Relaxed point defects in Bi2Se3O10 (C2/c)

Each is one defect in a periodic cell, named by the atoms that it adds and removes. Nearby atoms may have rearranged, and its site needn't be the most stable one. Unless it was free, the lattice is the bulk crystal's, which may come from another functional.

One O vacancy (Bi16O79Se24), relaxed in r2SCAN:
119
Lattice="3.1556 7.5684 -7.4482 3.1556 -7.5684 -7.4482 -6.5272 0 -22.3363" pbc="T T T"
Se -0.795 -0.534 -35.518
O -0.933 -1.472 -34.107
Se -2.577 0.821 -31.651
O -0.631 -2.815 -31.494
O -1.292 -0.112 -31.194
O -2.797 -5.85 -30.316
O -2.83 1.762 -30.322
Se -1.305 -3.198 -29.977
Se -1.277 4.348 -30.019
O 1.4 0.737 -29.919
O -0.158 3.051 -29.616
O -0.707 -2.037 -28.914
Bi -0.987 1.185 -28.65
O 1.799 -0.934 -27.999
O -2.319 -4.939 -27.786
O -2.113 2.876 -27.767
O -2.873 0.135 -27.51
Bi 0.693 -2.648 -27.15
O 0.313 1.694 -26.858
O -4.398 -1.735 -26.59
Se -2.886 -4.402 -26.279
Se -2.827 3.26 -26.266
O -0.166 -0.809 -26.146
O -1.732 -3.12 -25.943
Se 0.901 0.529 -25.776
O -1.701 4.527 -25.805
O -2.301 -5.596 -25.21
O -2.279 2.059 -25.199
Bi -2.546 -1.203 -24.989
Bi -2.582 6.416 -24.878
O 0.155 0.925 -24.289
Se -5.69 0.817 -24.223
O -3.73 -2.837 -24.074
O -4.345 -0.055 -23.813
Bi -0.961 -4.966 -23.459
Bi -0.895 2.677 -23.481
O -1.299 -1.672 -23.138
O -1.22 5.796 -23.097
O 2 -2.027 -22.878
Se 3.598 0.557 -22.588
O -1.773 0.845 -22.386
Se -0.682 -0.511 -22.074
O -3.31 3.066 -22.132
O 0.949 2.091 -21.859
O -3.866 -2.029 -21.494
Bi -3.997 1.2 -21.275
O -0.675 -3.694 -20.862
O -0.601 3.903 -20.881
O -1.36 -0.934 -20.571
Se 0.661 -4.59 -20.487
Se 0.692 2.958 -20.479
O 2.739 -0.925 -20.376
O 1.955 -3.65 -20.091
O 2.011 3.845 -20.044
Bi -2.544 -2.603 -19.735
O -2.81 1.801 -19.466
O 0.439 -5.528 -19.155
O 0.403 2.033 -19.15
Se 2.036 -0.565 -18.852
O -3.418 -0.683 -18.843
O 3.129 0.78 -18.492
Se -2.261 0.571 -18.411
O -0.74 -2.001 -18.076
O -0.625 5.456 -18.133
O 2.627 -1.735 -17.809
Bi 2.303 2.604 -17.497
O -2.147 -3.969 -17.175
O -2.262 3.732 -17.162
O -2.919 0.966 -16.897
Se -0.899 -2.968 -16.749
Se -0.913 4.593 -16.75
O 1.119 -6.588 -16.639
O 1.14 0.93 -16.643
O 0.472 -3.803 -16.397
O 0.357 3.635 -16.338
Bi 3.986 -1.164 -15.918
O 3.639 2.062 -15.743
O -1.204 -2.126 -15.368
Se 0.439 0.555 -15.138
O 3.092 -3.024 -15.007
O 1.52 -0.766 -14.741
Se -3.802 -0.568 -14.608
O -2.24 2.109 -14.42
O 1.025 -5.832 -14.061
O 1.052 1.728 -14.075
Bi 0.718 -2.624 -13.767
Bi 0.725 4.963 -13.75
O 4.141 0.001 -13.486
O 3.568 2.817 -13.16
O -0.486 -0.972 -12.905
Bi 2.414 1.114 -12.353
Bi 2.309 -6.412 -12.285
O 2.004 -2.045 -11.989
O 2.039 5.505 -11.999
Se -1.155 -0.562 -11.396
O 1.516 -4.541 -11.293
O 1.533 3.004 -11.325
O -0.028 0.722 -11.006
Se 2.615 -3.223 -10.93
Se 2.612 4.316 -10.919
O 4.26 1.678 -10.688
O -0.58 -1.755 -10.324
Bi -0.799 2.615 -10.064
O 2.636 -0.081 -9.719
O 1.945 -2.82 -9.42
O 1.906 4.699 -9.42
Bi 0.731 -1.156 -8.582
O 0.456 2.059 -8.268
O -0.057 -3.022 -7.581
O -1.601 -0.755 -7.323
Se 1.068 -4.322 -7.224
Se 1.038 3.238 -7.184
O 2.657 -1.696 -6.955
O 2.618 5.912 -7.006
O 1.04 0.076 -5.999
O 0.341 2.824 -5.688
Se 2.368 -0.811 -5.599
O 1.068 1.722 -3.242
O -0.451 -0.134 -2.271

Pb in place of one Bi atom (Bi11O60PbSe18, charge -1), loosely relaxed in r2SCAN:
90
Lattice="-4.8414 3.7842 -7.4441 3.1556 -7.5684 -7.4482 -7.9969 -11.3526 0.0041" pbc="T T T"
O -4.51 -8.538 -13.144
Se -2.543 -4.632 -12.984
O -8.445 -12.246 -12.903
O -1.267 -3.696 -12.529
Bi -5.738 -10.229 -12.3
O -5.968 -5.842 -12.018
O -5.871 -13.374 -11.88
O -2.808 -5.564 -11.641
Se -9.133 -11.876 -11.426
O -6.51 -8.333 -11.318
O -0.048 -6.787 -11.07
O -8.008 -10.558 -11.003
Se -5.372 -7.034 -10.944
Se -5.351 -14.576 -10.842
O -3.803 -9.626 -10.671
O -3.794 -2.059 -10.677
O -8.535 -13.072 -10.335
Bi -0.833 -4.917 -10.083
Bi -8.845 -8.709 -10.038
O -5.369 -11.45 -9.698
O -5.367 -3.879 -9.722
O -6.035 -6.613 -9.437
O -6.098 -14.212 -9.333
Se -4.057 -10.523 -9.307
Se -4.049 -2.965 -9.315
O -10.021 -10.397 -9.19
O -2.008 -6.622 -9.201
O -10.803 -7.708 -8.952
O -2.731 -11.43 -8.891
O -2.729 -3.879 -8.903
Bi -7.27 -12.498 -8.57
Bi 0.751 -8.714 -8.548
Bi -7.271 -4.937 -8.536
O -7.514 -9.333 -8.287
O 0.429 -5.503 -8.277
O -7.547 -1.748 -8.282
O -4.371 -17.14 -8.057
O -4.306 -2.061 -7.951
O -4.309 -9.618 -7.942
Se -2.673 -14.618 -7.687
Se -2.717 -7.026 -7.706
O -8.023 -6.844 -7.654
Se -2.73 0.553 -7.695
O -0.088 -10.605 -7.591
O -0.1 -3.011 -7.552
O -1.611 -8.343 -7.324
O -9.49 -4.47 -7.316
O -1.615 -0.767 -7.324
Se -6.972 -15.675 -7.193
Se -6.925 -8.14 -7.216
Se -6.97 -0.563 -7.195
O -5.369 -13.069 -6.928
O -5.365 -5.518 -6.934
O -5.41 2.053 -6.913
O -2.147 -13.372 -6.617
O -10.141 -9.624 -6.614
O -2.139 -5.844 -6.615
Bi -2.431 -10.216 -6.336
Pb -10.384 -6.572 -6.315
Bi -2.415 -2.632 -6.347
O -6.949 -11.248 -5.985
O 0.973 -7.518 -5.987
O -6.932 -3.681 -5.993
O -7.646 -8.502 -5.71
O 0.333 -4.743 -5.689
Se -5.63 -12.161 -5.573
Se -5.62 -4.6 -5.581
O -3.6 -8.516 -5.475
O -3.61 -0.954 -5.483
O -4.315 -11.236 -5.164
O -4.298 -3.684 -5.178
Bi -8.817 -10.176 -4.817
Bi -0.853 -6.42 -4.827
O -1.128 -2.052 -4.56
O -5.882 -13.063 -4.207
O -5.867 -5.497 -4.211
Se -4.297 -8.111 -3.969
Se -4.302 -0.548 -3.977
O -9.636 -8.332 -3.801
O -1.657 -4.54 -3.844
O -3.188 -6.793 -3.6
Se -0.541 -3.231 -3.476
O -6.942 -9.682 -3.306
O -3.713 -9.29 -2.883
O -3.698 -1.719 -2.891
Bi -4.021 -4.929 -2.602
O -8.581 -11.435 -2.324
O -1.225 -2.828 -1.963
Se -7.244 -10.53 -1.907
O -5.209 -6.588 -1.776

Pb in place of one Bi atom (Bi11O60PbSe18, charge +1), loosely relaxed in r2SCAN:
90
Lattice="-4.8414 3.7842 -7.4441 3.1556 -7.5684 -7.4482 -7.9969 -11.3526 0.0041" pbc="T T T"
Se -2.258 -4.556 -13.154
O -4.525 -8.487 -13.128
O -8.542 -12.27 -12.948
O -8.769 -15.142 -12.849
Bi -5.668 -10.169 -12.276
O -6.144 -13.61 -12.106
O -6.004 -5.841 -11.96
O -2.467 -5.398 -11.748
Se -9.182 -11.876 -11.414
O -6.531 -8.343 -11.259
O -8.049 -10.572 -11.028
O 0.033 -6.898 -10.944
Se -5.463 -7.005 -10.847
O -3.834 -9.629 -10.695
O -3.844 -2.067 -10.634
O -8.597 -13.075 -10.36
Bi -8.842 -8.719 -10.061
Bi -0.765 -4.972 -10.002
O -5.392 -11.443 -9.702
O -5.396 -3.926 -9.701
O -6.089 -14.209 -9.483
O -6.261 -6.65 -9.37
Se -4.074 -10.517 -9.312
Se -4.073 -3.006 -9.288
O -10.069 -10.367 -9.194
O -2.023 -6.611 -9.202
O -2.744 -11.417 -8.903
O -2.742 -3.914 -8.914
Bi -7.276 -12.549 -8.567
Bi 0.715 -8.722 -8.593
O -10.689 -7.55 -8.564
Bi -7.289 -4.879 -8.542
O -7.588 -1.708 -8.276
O -7.624 -9.253 -8.232
O 0.487 -5.603 -8.223
O -4.31 -9.587 -7.961
O -4.356 -17.1 -7.94
O -4.33 -2.13 -7.904
Se -2.774 -14.482 -7.72
Se -2.697 -6.99 -7.677
Se -2.726 0.485 -7.705
O -0.089 -10.558 -7.565
O -0.08 -3.098 -7.64
O -8.235 -6.748 -7.431
O -9.641 -4.485 -7.374
O -1.603 -0.84 -7.39
O -1.564 -8.284 -7.278
Se -6.93 -15.718 -7.19
Se -6.986 -0.532 -7.196
Se -7.083 -8.083 -7.122
O -5.408 -5.491 -6.954
O -5.318 2.053 -7.042
O -5.398 -13.126 -6.923
O -2.152 -13.347 -6.622
O -10.123 -9.739 -6.569
O -2.109 -5.786 -6.616
Pb -10.464 -6.294 -6.485
Bi -2.431 -2.695 -6.356
Bi -2.439 -10.171 -6.345
O -6.954 -11.258 -6.051
O 1.339 -7.302 -5.992
O -6.977 -3.668 -6.005
O 0.377 -4.711 -5.674
Se -5.641 -12.166 -5.594
O -7.726 -8.586 -5.637
Se -5.654 -4.583 -5.591
O -3.601 -8.481 -5.485
O -3.534 -0.962 -5.46
O -4.315 -11.25 -5.214
O -4.332 -3.667 -5.184
Bi -8.855 -10.362 -4.834
Bi -0.8 -6.4 -4.845
O -1.112 -2.053 -4.575
O -5.916 -13.011 -4.193
O -5.917 -5.47 -4.22
Se -4.302 -8.068 -3.984
Se -4.278 -0.578 -3.973
O -1.653 -4.55 -3.909
O -9.589 -8.538 -3.705
O -3.184 -6.76 -3.602
Se -8.58 -7.134 -3.522
Se -0.544 -3.237 -3.486
O -6.821 -9.739 -3.189
O -3.728 -9.242 -2.889
O -3.769 -1.791 -2.881
Bi -4.01 -4.875 -2.638
O -8.42 -11.527 -2.197
O -1.302 -2.861 -2.004
Se -7.178 -10.522 -1.79
O -5.226 -6.545 -1.772

Sn in place of one Bi atom (Bi11O60Se18Sn, charge +1), loosely relaxed in r2SCAN:
90
Lattice="-4.8414 3.7842 -7.4441 3.1556 -7.5684 -7.4482 -7.9969 -11.3526 0.0041" pbc="T T T"
Sn -7.782 -13.644 -13.819
O -4.49 -8.519 -13.155
Se -2.316 -4.56 -13.113
O -8.842 -12.164 -12.886
O -8.838 -15.102 -12.839
O -6.37 -13.671 -12.36
Bi -5.64 -10.194 -12.302
O -5.911 -5.87 -12.017
O -2.463 -5.447 -11.734
Se -9.333 -11.761 -11.282
O -6.477 -8.359 -11.255
Se -5.575 -14.645 -11.154
O -8.091 -10.535 -10.984
Se -5.334 -7.043 -10.929
O -3.733 -9.778 -10.779
O 0.041 -6.966 -10.849
O -3.909 -1.954 -10.557
O -8.685 -13.008 -10.34
Bi -8.749 -8.684 -9.96
Bi -0.775 -4.995 -9.972
O -6.213 -14.158 -9.656
O -5.425 -11.432 -9.742
O -5.346 -3.939 -9.711
Se -4.029 -10.616 -9.374
O -5.994 -6.642 -9.41
Se -4.077 -2.971 -9.26
O -2.102 -6.586 -9.19
O -10.107 -10.265 -9.129
O -2.794 -11.638 -8.949
O -2.693 -3.815 -8.93
Bi -7.293 -12.524 -8.576
Bi 0.71 -8.714 -8.622
Bi -7.195 -5.01 -8.538
O -7.486 -9.39 -8.281
O -7.47 -1.68 -8.31
O -10.695 -7.336 -8.247
O 0.461 -5.609 -8.195
O -4.183 -9.627 -8.055
O -4.547 -17.07 -7.813
Se -2.734 -14.483 -7.787
O -4.361 -2.174 -7.831
Se -2.717 -7.014 -7.654
O -0.103 -3.089 -7.673
Se -2.745 0.503 -7.662
O -0.069 -10.563 -7.585
O -7.999 -6.908 -7.618
O -1.631 -0.835 -7.398
O -1.537 -8.283 -7.294
O -9.851 -4.606 -7.28
Se -6.961 -15.694 -7.186
Se -6.923 -8.196 -7.166
Se -6.931 -0.511 -7.208
O -5.405 -13.146 -6.967
O -5.361 2.087 -7.019
O -5.346 -5.516 -6.95
O -2.098 -13.389 -6.664
O -2.13 -5.799 -6.605
O -10.13 -9.762 -6.5
Bi -2.379 -10.198 -6.372
Bi -2.45 -2.695 -6.342
O -6.904 -11.262 -6.057
O -7.002 -3.77 -6.006
O 1.294 -7.287 -5.891
O -7.654 -8.621 -5.678
O 0.338 -4.669 -5.671
Se -5.598 -12.197 -5.617
Se -5.645 -4.63 -5.581
O -3.57 -8.535 -5.514
O -3.564 -0.975 -5.431
O -4.257 -11.294 -5.271
O -4.353 -3.681 -5.158
Bi -8.781 -10.349 -4.853
Bi -0.833 -6.375 -4.821
O -1.118 -2.005 -4.567
O -5.881 -13.024 -4.215
O -5.888 -5.547 -4.227
Se -4.223 -8.128 -3.988
O -1.68 -4.498 -3.922
Se -4.285 -0.609 -3.931
O -9.622 -8.556 -3.766
O -3.121 -6.78 -3.676
Se -0.536 -3.203 -3.501
O -6.777 -9.621 -2.995
O -3.589 -9.313 -2.941
O -3.786 -1.852 -2.858
Bi -3.951 -4.927 -2.656
O -8.312 -11.548 -2.126
O -1.247 -2.826 -1.998
Se -7.177 -10.462 -1.651
O -4.951 -6.714 -1.742

Hf in place of one Bi atom (Bi11HfO60Se18, charge -1), loosely relaxed in r2SCAN:
90
Lattice="-4.8414 3.7842 -7.4441 3.1556 -7.5684 -7.4482 -7.9969 -11.3526 0.0041" pbc="T T T"
O -2.195 -4.982 -14.51
O -4.517 -8.462 -13.106
Se -2.44 -3.975 -13.141
O -8.249 -12.348 -12.889
O -8.315 -15.222 -12.842
Bi -5.672 -10.158 -12.287
O -5.992 -13.722 -12.157
O -6.187 -5.845 -11.912
O -2.493 -5.073 -11.816
Se -9.084 -11.95 -11.451
O -6.566 -8.377 -11.258
O -8.039 -10.615 -11.001
Se -5.584 -6.988 -10.83
O -3.917 -2.206 -10.701
O -3.864 -9.554 -10.642
O -8.556 -13.136 -10.35
Bi -0.766 -4.86 -10.415
Bi -8.871 -8.759 -9.984
O -5.388 -11.458 -9.741
O -5.374 -4.116 -9.636
O -5.996 -14.179 -9.474
O -6.443 -6.733 -9.354
O -1.887 -6.582 -9.376
Se -4.11 -10.502 -9.305
Se -4.079 -3.121 -9.323
O -10.098 -10.414 -9.189
O -2.697 -3.959 -8.981
O -2.756 -11.355 -8.878
Bi -7.26 -12.608 -8.534
O -10.586 -7.547 -8.468
Bi -7.382 -4.925 -8.486
Bi 0.744 -8.525 -8.317
O 0.551 -5.621 -8.305
O -7.542 -1.592 -8.266
O -7.632 -9.281 -8.204
O -4.331 -2.217 -7.957
O -4.441 -9.629 -7.931
Se -2.71 -6.876 -7.923
O -4.259 -17.226 -7.684
Se -2.713 -14.552 -7.735
Se -2.698 0.419 -7.67
O -0.049 -3.123 -7.605
O -0.113 -10.477 -7.499
O -1.771 -8.292 -7.475
O -1.618 -0.958 -7.491
O -9.664 -4.568 -7.377
O -8.281 -6.806 -7.339
Se -6.9 -15.79 -7.245
Se -6.987 -0.416 -7.155
Se -7.073 -8.105 -7.089
O -5.334 -13.148 -6.92
O -5.49 -5.581 -6.876
O -2.087 -5.78 -6.764
O -2.14 -13.403 -6.606
O -9.957 -9.875 -6.567
Bi -2.559 -10.093 -6.372
Hf -10.394 -6.395 -6.342
Bi -2.403 -2.752 -6.338
O 0.577 -7.815 -6.071
O -6.965 -11.349 -6.045
O -6.974 -3.638 -6.024
O 0.45 -4.85 -5.707
Se -5.625 -12.211 -5.587
O -7.615 -8.659 -5.586
Se -5.699 -4.6 -5.562
O -3.572 -1.019 -5.589
O -3.701 -8.421 -5.481
O -4.342 -11.24 -5.196
O -4.34 -3.728 -5.196
Bi -0.838 -6.491 -4.972
Bi -8.827 -10.41 -4.719
O -1.11 -1.965 -4.586
O -5.887 -13.07 -4.196
O -6.004 -5.399 -4.15
Se -4.267 -0.563 -4.075
Se -4.367 -7.994 -3.959
O -1.738 -4.418 -3.935
O -3.095 0.754 -3.757
O -9.432 -8.574 -3.588
O -3.256 -6.681 -3.625
Se -8.455 -7.143 -3.489
Se -0.621 -3.169 -3.438
O -3.749 -1.713 -2.986
O -6.721 -9.608 -2.942
O -3.762 -9.167 -2.882
Bi -3.949 -4.794 -2.631
O -8.346 -11.457 -2.172
O -1.349 -2.759 -1.963
O -5.131 -6.529 -1.746
Se -7.098 -10.519 -1.633

Hf in place of one Bi atom (Bi11HfO60Se18, charge +1), loosely relaxed in r2SCAN:
90
Lattice="-4.8414 3.7842 -7.4441 3.1556 -7.5684 -7.4482 -7.9969 -11.3526 0.0041" pbc="T T T"
Se -2.173 -4.506 -13.184
O -8.688 -15.068 -13.103
O -4.52 -8.48 -13.136
O -8.299 -12.283 -12.971
Bi -5.681 -10.147 -12.284
O -6.24 -13.83 -12.238
O -6.023 -5.835 -11.943
O -2.26 -5.39 -11.794
Se -9.119 -11.909 -11.507
O -6.546 -8.339 -11.257
O -8.081 -10.563 -11.062
Se -5.502 -6.996 -10.818
O 0.06 -6.971 -10.846
O -3.815 -9.666 -10.721
O -3.97 -1.972 -10.536
O -8.572 -13.082 -10.413
Bi -8.893 -8.724 -10.042
Bi -0.733 -4.999 -9.958
O -5.45 -11.383 -9.673
O -5.383 -3.987 -9.689
O -6.068 -14.177 -9.551
O -6.345 -6.667 -9.355
Se -4.079 -10.52 -9.322
O -10.117 -10.366 -9.184
O -2.076 -6.583 -9.186
Se -4.116 -3.002 -9.249
O -2.795 -11.486 -8.911
O -2.722 -3.836 -8.945
Bi -7.287 -12.591 -8.583
Bi 0.734 -8.703 -8.598
O -10.613 -7.444 -8.497
Bi -7.323 -4.872 -8.528
O -7.547 -1.672 -8.302
O -7.688 -9.216 -8.214
O 0.506 -5.684 -8.176
O -4.258 -9.552 -7.989
O -4.267 -17.056 -7.867
Se -2.74 -14.479 -7.774
O -4.401 -2.22 -7.813
Se -2.714 -6.975 -7.65
O -0.083 -3.174 -7.711
Se -2.754 0.442 -7.699
O -0.088 -10.544 -7.576
O -8.314 -6.722 -7.362
O -9.705 -4.533 -7.411
O -1.648 -0.904 -7.441
Se -6.925 -15.758 -7.186
O -1.556 -8.246 -7.247
Se -6.974 -0.505 -7.197
Se -7.147 -8.056 -7.092
O -5.349 2.092 -7.068
O -5.449 -13.181 -6.911
O -5.424 -5.49 -6.948
O -2.112 -13.363 -6.663
O -2.126 -5.751 -6.608
O -10.134 -9.82 -6.535
Hf -10.43 -6.237 -6.525
Bi -2.438 -10.151 -6.346
Bi -2.464 -2.728 -6.341
O -6.955 -11.252 -6.071
O -7.03 -3.699 -6.012
O 1.423 -7.234 -5.876
O 0.37 -4.69 -5.665
Se -5.66 -12.182 -5.603
O -7.757 -8.616 -5.61
Se -5.689 -4.586 -5.587
O -3.634 -8.485 -5.502
O -3.522 -0.978 -5.422
O -4.311 -11.292 -5.257
O -4.382 -3.652 -5.168
Bi -8.85 -10.411 -4.809
Bi -0.832 -6.364 -4.824
O -1.092 -2.009 -4.593
O -5.953 -12.993 -4.186
O -5.95 -5.47 -4.215
Se -4.302 -8.027 -3.998
O -1.681 -4.486 -3.949
Se -4.272 -0.61 -3.933
O -3.168 -6.71 -3.668
O -9.581 -8.622 -3.625
Se -8.6 -7.186 -3.576
Se -0.532 -3.202 -3.509
O -6.785 -9.688 -3.138
O -3.718 -9.197 -2.909
O -3.789 -1.843 -2.851
Bi -4.007 -4.843 -2.648
O -8.358 -11.486 -2.124
O -1.263 -2.818 -2.017
O -5.123 -6.575 -1.802
Se -7.126 -10.465 -1.737

Hf in place of one Bi atom (Bi11HfO60Se18, atomic moments summing to 0.8 μB), loosely relaxed in r2SCAN:
90
Lattice="-4.8414 3.7842 -7.4441 3.1556 -7.5684 -7.4482 -7.9969 -11.3526 0.0041" pbc="T T T"
Se -2.147 -4.432 -13.207
O -4.537 -8.493 -13.149
O -8.63 -15.095 -12.994
O -8.305 -12.312 -13.028
Bi -5.728 -10.147 -12.276
O -6.248 -13.835 -12.231
O -6.011 -5.811 -11.964
O -2.314 -5.428 -11.894
Se -9.083 -11.891 -11.556
O -6.51 -8.312 -11.271
O -8.047 -10.563 -11.111
O -0.031 -6.982 -10.879
Se -5.462 -6.975 -10.85
O -3.808 -9.664 -10.729
O -3.975 -1.922 -10.548
O -8.561 -13.069 -10.433
Bi -0.782 -5.017 -10.026
Bi -8.884 -8.653 -9.922
O -5.368 -3.967 -9.754
O -5.468 -11.343 -9.662
O -6.05 -14.137 -9.538
O -6.269 -6.646 -9.368
Se -4.082 -10.504 -9.326
Se -4.116 -2.976 -9.282
O -10.037 -10.358 -9.153
O -2.146 -6.566 -9.175
O -2.717 -3.805 -8.992
O -2.815 -11.489 -8.91
Bi 0.691 -8.62 -8.661
Bi -7.324 -12.587 -8.596
Bi -7.272 -4.866 -8.522
O -10.228 -7.448 -8.382
O -7.553 -1.675 -8.316
O -7.605 -9.151 -8.162
O 0.372 -5.692 -8.174
O -4.24 -9.519 -8.001
O -4.182 -17.36 -7.88
Se -2.756 -14.534 -7.769
O -4.423 -2.235 -7.831
O -0.103 -3.173 -7.743
Se -2.71 0.464 -7.662
O -0.118 -10.555 -7.586
Se -2.773 -6.945 -7.63
O -1.653 -0.944 -7.471
O -9.672 -4.547 -7.429
Se -6.977 -15.781 -7.221
O -1.611 -8.196 -7.195
O -8.121 -6.642 -7.246
Se -7.005 -0.488 -7.206
O -5.323 2.284 -7.177
Se -7.03 -8.037 -7.007
O -5.352 -5.407 -6.998
O -5.501 -13.271 -6.822
O -2.137 -13.396 -6.673
Hf -10.393 -6.293 -6.599
O -2.196 -5.718 -6.58
O -10.076 -9.863 -6.487
Bi -2.473 -2.727 -6.364
Bi -2.453 -10.137 -6.341
O -6.93 -11.25 -6.061
O -7.033 -3.708 -6.009
O 1.484 -7.11 -5.813
O 0.307 -4.655 -5.689
Se -5.665 -12.207 -5.562
Se -5.678 -4.574 -5.603
O -7.684 -8.592 -5.545
O -3.708 -8.516 -5.476
O -3.576 -0.991 -5.47
O -4.286 -11.339 -5.283
O -4.397 -3.63 -5.137
Bi -0.846 -6.351 -4.837
Bi -8.726 -10.418 -4.648
O -1.116 -2.016 -4.614
O -5.933 -5.525 -4.276
O -5.983 -12.935 -4.105
Se -4.332 -0.636 -3.986
Se -4.323 -8.071 -3.948
O -1.703 -4.491 -3.915
O -9.577 -8.61 -3.584
Se -8.604 -7.167 -3.57
O -3.185 -6.744 -3.641
Se -0.553 -3.194 -3.513
O -6.773 -9.986 -3.132
O -3.684 -9.239 -2.891
O -3.818 -1.85 -2.896
Bi -4.025 -4.868 -2.639
O -0.804 0.147 -2.251
O -1.257 -2.754 -2.027
O -5.184 -6.58 -1.809
Se -7.135 -10.871 -1.741

Hf in place of one Bi atom (Bi11HfO60Se18, charge -2, atomic moments summing to 0.8 μB), loosely relaxed in r2SCAN:
90
Lattice="-4.8414 3.7842 -7.4441 3.1556 -7.5684 -7.4482 -7.9969 -11.3526 0.0041" pbc="T T T"
O -2.243 -4.94 -14.596
Se -2.506 -3.955 -13.213
O -4.536 -8.478 -13.115
O -8.268 -12.381 -12.935
O -8.245 -15.257 -12.79
Bi -5.718 -10.172 -12.269
O -5.987 -13.69 -12.136
O -6.195 -5.829 -11.929
O -2.52 -5.071 -11.897
Se -9.044 -11.933 -11.479
O -6.531 -8.36 -11.258
O -7.992 -10.632 -11.016
Se -5.562 -6.967 -10.85
O -3.842 -9.548 -10.655
O -3.969 -2.173 -10.733
Bi -0.698 -4.767 -10.611
O -8.543 -13.143 -10.369
Bi -8.895 -8.662 -9.854
O -5.386 -11.427 -9.74
O -5.337 -4.146 -9.676
O -6.015 -14.142 -9.449
O -6.404 -6.716 -9.366
O -1.896 -6.575 -9.38
Se -4.075 -3.108 -9.365
Se -4.105 -10.477 -9.312
O -10.068 -10.37 -9.168
O -2.657 -3.893 -9.059
O -2.769 -11.345 -8.867
Bi -7.304 -12.575 -8.54
Bi 0.653 -8.476 -8.457
Bi -7.327 -4.91 -8.457
O -10.25 -7.528 -8.299
O 0.438 -5.572 -8.293
O -7.54 -1.637 -8.273
O -7.586 -9.217 -8.159
O -4.432 -9.583 -7.951
Se -2.741 -6.839 -7.951
O -4.355 -2.237 -7.981
O -4.131 -17.39 -7.759
Se -2.721 -14.61 -7.69
O -0.057 -3.064 -7.569
Se -2.651 0.467 -7.623
O -0.17 -10.525 -7.544
O -1.641 -0.98 -7.547
O -1.817 -8.234 -7.394
Se -6.948 -15.776 -7.255
O -9.596 -4.558 -7.329
O -8.116 -6.736 -7.225
Se -7.031 -0.421 -7.167
Se -6.968 -8.089 -7.02
O -5.342 -13.19 -6.9
O -5.412 -5.514 -6.907
O -2.153 -5.725 -6.774
O -2.171 -13.417 -6.591
O -9.855 -9.923 -6.515
Bi -2.585 -10.084 -6.371
Hf -10.37 -6.453 -6.404
Bi -2.406 -2.743 -6.391
O 0.559 -7.78 -6.095
O -6.957 -11.376 -6.032
O -6.963 -3.647 -6.005
O 0.398 -4.819 -5.702
Se -5.622 -12.25 -5.57
Se -5.668 -4.586 -5.561
O -3.609 -1.029 -5.627
O -7.496 -8.644 -5.517
O -3.785 -8.462 -5.432
O -4.335 -11.272 -5.209
O -4.331 -3.703 -5.157
Bi -0.903 -6.454 -5.009
O -1.121 -1.995 -4.607
Bi -8.671 -10.434 -4.534
O -5.89 -13.093 -4.175
O -5.971 -5.447 -4.184
Se -4.284 -0.526 -4.128
Se -4.406 -8.046 -3.892
O -1.778 -4.44 -3.887
O -3.132 0.793 -3.838
O -9.378 -8.546 -3.563
O -3.281 -6.728 -3.58
Se -8.45 -7.082 -3.465
Se -0.645 -3.186 -3.448
O -6.687 -10.147 -3.027
O -3.765 -1.661 -3.015
O -3.764 -9.206 -2.829
Bi -3.976 -4.837 -2.603
O -0.844 0.234 -2.175
O -1.332 -2.697 -1.976
O -5.201 -6.543 -1.721
Se -7.15 -10.935 -1.599

P in place of one Se atom (Bi12O60PSe17, charge -1), loosely relaxed in r2SCAN:
90
Lattice="-4.8414 3.7842 -7.4441 3.1556 -7.5684 -7.4482 -7.9969 -11.3526 0.0041" pbc="T T T"
O -4.473 -8.539 -13.149
Se -2.49 -4.614 -13.002
O -8.407 -12.329 -12.92
O -1.146 -3.718 -12.639
Bi -5.711 -10.187 -12.267
O -5.949 -13.405 -11.987
O -6.02 -5.792 -12.008
O -2.758 -5.462 -11.607
Se -9.103 -11.924 -11.399
O -6.533 -8.281 -11.382
O -8.027 -10.554 -11.103
O -0.023 -6.806 -11.073
Se -5.417 -6.984 -10.954
Se -5.38 -14.589 -10.886
O -3.731 -2.135 -10.703
O -3.82 -9.581 -10.642
O -8.479 -13.046 -10.302
Bi -9.011 -8.709 -10.24
Bi -0.762 -4.934 -10.062
O -5.377 -11.434 -9.731
O -5.35 -3.888 -9.694
O -6.062 -14.178 -9.373
O -6.097 -6.614 -9.433
Se -4.063 -10.518 -9.3
Se -4.003 -3.001 -9.319
O -10.061 -10.416 -9.228
O -1.888 -6.66 -9.18
O -2.749 -11.438 -8.904
O -10.774 -7.695 -8.904
O -2.71 -3.939 -8.88
Bi 0.692 -8.766 -8.532
Bi -7.273 -4.938 -8.543
Bi -7.123 -12.453 -8.388
O -7.603 -9.278 -8.324
O 0.496 -5.464 -8.25
O -7.537 -1.81 -8.281
O -4.242 -2.043 -7.987
O -4.287 -17.174 -7.943
O -4.345 -9.641 -7.924
Se -2.732 -14.593 -7.669
Se -2.673 -7.048 -7.709
Se -2.708 0.589 -7.691
O -0.095 -10.679 -7.649
O -8.089 -6.777 -7.561
O -8.048 -14.337 -7.499
O -9.578 -12.058 -7.25
O -1.641 -8.397 -7.305
Se -6.976 -8.128 -7.266
O -9.591 -4.539 -7.309
Se -6.954 -0.597 -7.22
Se -6.939 -15.647 -7.137
O -5.414 -12.921 -6.879
O -5.388 -5.528 -6.943
O -5.429 1.996 -6.885
O -2.129 -13.394 -6.613
O -10.095 -9.57 -6.638
O -2.102 -5.878 -6.602
Bi -2.603 -10.277 -6.259
Bi -10.384 -6.433 -6.316
Bi -2.413 -2.597 -6.34
O 1.05 -7.463 -5.995
O -6.929 -3.684 -5.97
O -6.894 -11.275 -5.903
O -7.622 -8.506 -5.713
O 0.338 -4.739 -5.655
P -5.64 -12.116 -5.583
Se -5.619 -4.618 -5.578
O -3.666 -8.509 -5.464
O -3.665 -0.972 -5.48
O -4.411 -11.248 -5.222
O -4.278 -3.726 -5.189
Bi -8.698 -10.239 -4.907
Bi -0.821 -6.439 -4.817
O -1.15 -2.06 -4.531
O -5.833 -12.994 -4.329
O -5.875 -5.509 -4.205
Se -4.308 -0.537 -3.96
Se -4.34 -8.113 -3.944
O -9.63 -8.33 -3.833
O -1.639 -4.57 -3.807
O -3.202 -6.82 -3.567
Se -0.529 -3.24 -3.465
O -6.964 -9.645 -3.221
O -3.754 -9.305 -2.875
O -3.714 -1.737 -2.892
Bi -4.001 -4.947 -2.587
O -8.574 -11.431 -2.225
O -1.201 -2.829 -1.953
Se -7.239 -10.535 -1.848
O -5.23 -6.607 -1.742
